Relaxed structures: I4/mmm Pt2Si(112) on Fm-3m ScS(100)

6 cells of Pt2Si(112) on 10 of ScS(100), with [11-1] along [01-3]; the film is strained by +0.9% and −1.5% in the plane and +0.2% along its normal. The learned potential PET-MAD placed the film on the substrate, for up to three pairs of terminations. DFT then relaxed up to 6 Å on each side of the interface, with the rest of the substrate held and the rest of the film rigid, and the same atoms of each slab alone.

The interface (72 Pt, 50 S, 50 Sc and 36 Si atoms), relaxed in r2SCAN+rVV10:
208
Lattice="3.6805 7.3609 0 -14.7218 7.3609 0 0 0 38.4" pbc="T T F"
S -1.841 1.835 7.349
S -9.201 5.516 7.349
S -5.521 5.516 7.349
S -1.841 5.516 7.349
S 1.84 5.515 7.349
S -12.882 9.196 7.349
S -9.201 9.196 7.349
S -5.521 9.196 7.349
S -1.84 9.196 7.349
S -9.201 12.876 7.349
Sc -3.681 3.675 7.654
Sc 0 3.675 7.654
Sc -11.042 7.355 7.654
Sc -7.361 7.355 7.654
Sc -3.681 7.355 7.654
Sc 0 7.355 7.654
Sc -11.042 11.036 7.654
Sc -7.361 11.036 7.654
Sc -3.681 11.036 7.654
Sc -11.042 14.716 7.654
Sc -1.839 1.836 10.034
Sc -9.2 5.517 10.034
Sc -5.52 5.517 10.034
Sc -1.839 5.517 10.034
Sc 1.841 5.517 10.034
Sc -12.881 9.197 10.034
Sc -9.2 9.197 10.034
Sc -5.52 9.197 10.034
Sc -1.839 9.197 10.034
Sc -9.2 12.878 10.034
S -3.682 3.676 10.116
S -0.001 3.676 10.116
S -11.043 7.356 10.116
S -7.362 7.356 10.116
S -3.682 7.356 10.116
S -0.001 7.356 10.116
S 3.679 7.356 10.116
S -11.043 11.037 10.116
S -7.362 11.037 10.116
S -3.682 11.037 10.116
Sc 0 0 12.659
S -1.84 1.84 12.659
Sc -7.361 3.68 12.659
Sc -3.68 3.68 12.659
Sc 0 3.68 12.659
S -9.201 5.521 12.659
S -5.521 5.521 12.659
S -1.84 5.521 12.659
S 1.84 5.521 12.659
Sc -11.041 7.361 12.659
Sc -7.361 7.361 12.659
Sc -3.68 7.361 12.659
Sc 0 7.361 12.659
S -12.882 9.201 12.659
S -9.201 9.201 12.659
S -5.521 9.201 12.659
S -1.84 9.201 12.659
Sc -11.041 11.041 12.659
Sc -7.361 11.041 12.659
S -9.201 12.882 12.659
Sc -1.841 1.848 15.25
S 0 0.008 15.305
S -7.343 3.69 15.271
S -3.666 3.726 15.302
S 0.006 3.687 15.286
Sc -9.208 5.477 15.333
Sc 1.846 5.523 15.294
Sc -5.522 5.574 15.298
Sc -1.81 5.556 15.288
S -11.066 7.327 15.314
S -7.379 7.357 15.266
S -3.641 7.401 15.302
S 0.021 7.377 15.253
Sc -12.883 9.203 15.266
Sc -9.22 9.165 15.275
Sc -5.522 9.208 15.294
Sc -1.805 9.231 15.301
S -11.046 11.025 15.262
S -7.402 11.014 15.315
Sc -9.227 12.863 15.262
S -1.773 1.945 17.779
S -9.393 5.336 17.843
S -1.811 5.541 17.817
S 1.925 5.472 17.773
S -5.365 5.779 17.805
S -9.366 9.125 17.8
S -12.888 9.244 17.822
S -5.527 9.194 17.802
S -1.649 9.277 17.823
S -9.286 12.879 17.834
Sc -3.711 3.894 18.188
Sc -11.086 7.266 18.344
Sc -3.414 7.556 18.319
Sc -7.585 10.852 18.252
Sc -0.017 0.044 18.473
Sc -0.021 3.853 18.522
Sc -11.037 11.043 18.65
Sc -6.525 7.317 19.565
Sc 0.217 8.315 19.557
Sc -4.65 10.997 19.596
Pt -3.786 3.538 20.841
Pt -1.306 2.351 20.882
Si -4.034 5.992 20.941
Pt 0.49 5.976 20.947
Pt -11.059 7.273 20.931
Pt -13.612 8.459 20.893
Pt -4.373 8.49 20.922
Pt -6.847 9.757 20.907
Pt -9.286 10.922 20.891
Pt -11.767 12.155 20.943
Si -7.193 12.235 20.935
Pt -6.202 4.811 20.964
Pt -8.629 6.078 20.964
Si 2.612 7.24 20.969
Pt -1.964 7.311 20.964
Si -9.008 8.539 20.97
Si -2.205 9.716 20.988
Si 0.901 3.512 21.051
Si -2.5 2.949 22.895
Si -7.431 5.446 22.932
Si -0.688 6.618 22.923
Si -12.38 7.894 22.908
Si -5.602 9.131 22.947
Si -10.498 11.575 22.908
Pt -0.388 4.167 23.009
Pt -2.838 5.391 22.971
Pt -5.278 6.673 22.978
Pt -7.726 7.93 22.993
Pt 1.442 7.872 22.991
Pt -10.208 9.121 23.019
Pt -0.977 9.106 23.023
Pt -12.635 10.318 23.045
Pt -3.463 10.322 22.998
Pt -5.913 11.579 22.959
Pt -8.37 12.811 22.993
Pt -10.827 14.009 22.985
Pt -1.302 2.358 24.998
Pt -3.746 3.601 24.985
Si 0.841 3.597 25.003
Pt -6.201 4.825 24.974
Si -4.059 6.047 24.983
Pt 0.544 6.049 24.994
Pt -8.655 6.064 24.973
Pt -11.111 7.285 24.988
Pt -1.918 7.264 24.978
Si 2.689 7.276 24.986
Pt -13.572 8.499 25
Si -8.956 8.517 24.995
Pt -4.362 8.499 24.997
Si -2.219 9.731 24.996
Pt -6.812 9.757 25.001
Pt -9.265 10.973 24.988
Pt -11.724 12.191 24.996
Si -7.116 12.201 24.984
Si -2.514 3.004 27.007
Pt -0.369 4.233 27.001
Si -7.421 5.458 27.007
Pt -2.819 5.458 27.002
Pt -5.277 6.687 27.001
Si -0.673 6.685 27.007
Si -12.328 7.912 27.007
Pt -7.726 7.912 27.002
Pt 1.471 7.913 27.001
Pt -10.184 9.14 27.001
Si -5.581 9.138 27.007
Pt -0.978 9.139 27.002
Pt -12.633 10.366 27.002
Pt -3.436 10.367 27.001
Si -10.488 11.592 27.007
Pt -5.886 11.592 27.002
Pt -8.344 12.821 27.001
Pt -10.793 14.046 27.002
Pt -1.252 2.446 29.003
Pt -3.718 3.679 29.002
Pt -6.159 4.899 29.003
Pt -8.625 6.133 29.002
Pt 0.588 6.126 29.003
Pt -11.067 7.353 29.003
Pt -1.878 7.36 29.002
Pt -13.533 8.587 29.002
Pt -4.319 8.58 29.003
Pt -6.785 9.814 29.002
Pt -9.226 11.033 29.003
Pt -11.692 12.267 29.002
Si 0.887 3.671 29.053
Si -4.02 6.125 29.053
Si 2.727 7.352 29.053
Si -8.928 8.578 29.053
Si -2.18 9.805 29.053
Si -7.087 12.259 29.053
Pt -0.347 4.325 30.961
Pt -2.747 5.531 30.955
Pt -5.255 6.779 30.961
Pt -7.654 7.984 30.955
Pt 1.493 8.005 30.961
Pt -10.162 9.232 30.961
Pt -0.907 9.211 30.955
Pt -12.562 10.438 30.955
Pt -3.414 10.459 30.961
Pt -5.814 11.665 30.955
Pt -8.322 12.913 30.961
Pt -10.722 14.119 30.955
Si -2.47 3.088 31.073
Si -7.377 5.542 31.073
Si -0.629 6.769 31.073
Si -12.284 7.996 31.073
Si -5.537 9.222 31.073
Si -10.444 11.676 31.073

The strained slab of I4/mmm Pt2Si(112) alone (72 Pt and 36 Si atoms), relaxed in r2SCAN+rVV10:
108
Lattice="3.6805 7.3609 0 -14.7218 7.3609 0 0 0 24" pbc="T T F"
Si 0.853 3.604 6.93
Si -4.054 6.058 6.93
Si 2.693 7.285 6.93
Si -8.961 8.512 6.93
Si -2.214 9.739 6.93
Si -7.121 12.192 6.93
Pt -1.254 2.359 7.061
Pt -3.786 3.625 7.061
Pt -6.162 4.813 7.061
Pt 0.586 6.04 7.061
Pt -8.694 6.079 7.061
Pt -11.069 7.267 7.061
Pt -1.946 7.306 7.061
Pt -13.601 8.533 7.061
Pt -4.321 8.493 7.061
Pt -6.853 9.759 7.061
Pt -9.229 10.947 7.061
Pt -11.761 12.213 7.061
Si -2.516 3.002 8.962
Pt -0.377 4.234 9.004
Si -7.423 5.456 8.962
Pt -2.813 5.451 9.004
Pt -5.284 6.687 9.004
Si -0.675 6.683 8.962
Si -12.33 7.91 8.962
Pt -7.72 7.905 9.004
Pt 1.463 7.914 9.004
Pt -10.192 9.141 9.004
Si -5.583 9.137 8.962
Pt -0.973 9.132 9.004
Pt -12.628 10.359 9.004
Pt -3.444 10.368 9.004
Si -10.49 11.59 8.962
Pt -5.88 11.585 9.004
Pt -8.351 12.821 9.004
Pt -10.787 14.039 9.004
Pt -1.279 2.406 11.003
Pt -3.734 3.634 11.004
Si 0.867 3.633 10.979
Pt -6.186 4.86 11.003
Pt -8.642 6.088 11.003
Si -4.04 6.087 10.979
Pt 0.561 6.087 11.003
Pt -11.093 7.314 11.003
Pt -1.894 7.314 11.004
Si 2.708 7.314 10.979
Pt -13.549 8.541 11.004
Si -8.947 8.541 10.979
Pt -4.346 8.54 11.003
Pt -6.801 9.768 11.004
Si -2.2 9.768 10.979
Pt -9.253 10.994 11.003
Pt -11.709 12.222 11.004
Si -7.107 12.221 10.979
Si -2.496 3.04 13.014
Pt -0.352 4.268 13.008
Si -7.403 5.493 13.014
Pt -2.801 5.494 13.009
Pt -5.259 6.722 13.008
Si -0.656 6.72 13.014
Si -12.311 7.947 13.014
Pt -7.709 7.947 13.009
Pt 1.488 7.949 13.008
Pt -10.167 9.176 13.008
Si -5.563 9.174 13.014
Pt -0.961 9.174 13.009
Pt -12.616 10.401 13.009
Pt -3.419 10.402 13.008
Si -10.47 11.627 13.014
Pt -5.868 11.628 13.009
Pt -8.326 12.856 13.008
Pt -10.776 14.081 13.009
Pt -1.235 2.481 15.011
Pt -3.701 3.715 15.009
Pt -6.142 4.935 15.011
Pt -8.608 6.168 15.009
Pt 0.606 6.161 15.011
Pt -11.049 7.388 15.011
Pt -1.861 7.395 15.009
Pt -13.515 8.622 15.009
Pt -4.302 8.615 15.011
Pt -6.768 9.849 15.009
Pt -9.209 11.069 15.011
Pt -11.675 12.303 15.009
Si 0.904 3.707 15.06
Si -4.003 6.16 15.06
Si 2.744 7.387 15.06
Si -8.91 8.614 15.06
Si -2.163 9.841 15.06
Si -7.07 12.294 15.06
Pt -0.33 4.36 16.968
Pt -2.73 5.566 16.962
Pt -5.237 6.814 16.968
Pt -7.637 8.02 16.962
Pt 1.51 8.041 16.968
Pt -0.89 9.247 16.962
Pt -10.144 9.268 16.968
Pt -12.544 10.473 16.962
Pt -3.397 10.494 16.968
Pt -5.797 11.7 16.962
Pt -8.304 12.948 16.968
Pt -10.704 14.154 16.962
Si -2.452 3.124 17.08
Si -7.359 5.577 17.08
Si -0.612 6.804 17.08
Si -12.267 8.031 17.08
Si -5.519 9.258 17.08
Si -10.427 11.711 17.08
